Relaxed crystal structures

BaAg (Cmcm), relaxed in PBEsol:
{"group": "Cmcm", "cell": {"a": 4.591, "b": 12.281, "c": 4.858}, "sites": [["Ba", "4c", 0, 0.1385, 0.25], ["Ag", "4c", 0, 0.4348, 0.25]]}

CsAg4Sb2 (R-3m), relaxed in r2SCAN+rVV10:
{"group": "R-3m", "cell": {"a": 4.675, "c": 29.622}, "sites": [["Cs", "3a", 0, 0, 0], ["Sb", "6c", 0, 0, 0.2412], ["Ag", "6c", 0, 0, 0.4475], ["Ag", "6c", 0, 0, 0.1449]]}

K2PtAg3 (P63/mmc), relaxed in r2SCAN+rVV10:
{"group": "P6_3/mmc", "cell": {"a": 5.674, "c": 9.475}, "sites": [["K", "4f", "1/3", "2/3", 0.0589], ["Pt", "2a", 0, 0, 0], ["Ag", "6h", 0.8343, 0.6686, 0.25]]}

Ag4SbTe (R3m), relaxed in r2SCAN+rVV10:
{"group": "R3m", "cell": {"a": 4.656, "c": 21.963}, "sites": [["Te", "3a", 0, 0, 0], ["Ag", "3a", 0, 0, 0.7048], ["Ag", "3a", 0, 0, 0.4121], ["Ag", "3a", 0, 0, 0.1359], ["Ag", "3a", 0, 0, 0.8396], ["Sb", "3a", 0, 0, 0.5406]]}

NaYAg2 (P4/nmm), relaxed in r2SCAN+rVV10:
{"group": "P4/nmm", "origin": 2, "cell": {"a": 3.692, "c": 13.574}, "sites": [["Na", "2c", 0.25, 0.25, 0.0826], ["Ag", "2c", 0.25, 0.25, 0.7861], ["Y", "2c", 0.25, 0.25, 0.3296], ["Ag", "2c", 0.25, 0.25, 0.5521]]}

Ba3Ag4 (Immm), relaxed in r2SCAN+rVV10:
{"group": "Immm", "cell": {"a": 4.501, "b": 21.405, "c": 4.785}, "sites": [["Ba", "2a", 0, 0, 0], ["Ba", "4h", 0, 0.1822, 0.5], ["Ag", "4g", 0, 0.4355, 0], ["Ag", "4h", 0, 0.3638, 0.5]]}

KBa3Ag4 (Pmm2), relaxed in r2SCAN+rVV10:
{"group": "Pmm2", "cell": {"a": 4.669, "b": 4.85, "c": 12.374}, "sites": [["K", "1a", 0, 0, 0.135], ["Ba", "1d", 0.5, 0.5, 0.3476], ["Ba", "1c", 0.5, 0, 0.6331], ["Ba", "1b", 0, 0.5, 0.8607], ["Ag", "1a", 0, 0, 0.4309], ["Ag", "1b", 0, 0.5, 0.5574], ["Ag", "1c", 0.5, 0, 0.9289], ["Ag", "1d", 0.5, 0.5, 0.0561]]}

Ba3Ag4 (R-3), relaxed in r2SCAN+rVV10:
{"group": "R-3", "cell": {"a": 15.341, "c": 6.493}, "sites": [["Ba", "18f", 0.0488, 0.209, 0.2396], ["Ag", "18f", 0.2884, 0.2267, 0.2668], ["Ag", "3b", 0, 0, 0.5], ["Ag", "3a", 0, 0, 0]]}

Ba3Ag4 (C2/m), relaxed in r2SCAN+rVV10:
{"group": "C2/m", "cell": {"a": 12.082, "b": 4.739, "c": 17.025, "beta": 110.46}, "sites": [["Ba", "4i", 0.0273, 0, 0.2685], ["Ba", "4i", 0.177, 0, 0.5783], ["Ba", "4i", 0.3307, 0, 0.8997], ["Ag", "4i", 0.0658, 0, 0.9469], ["Ag", "4i", 0.3213, 0, 0.2675], ["Ag", "4i", 0.3842, 0, 0.1205], ["Ag", "4i", 0.4717, 0, 0.5773]]}
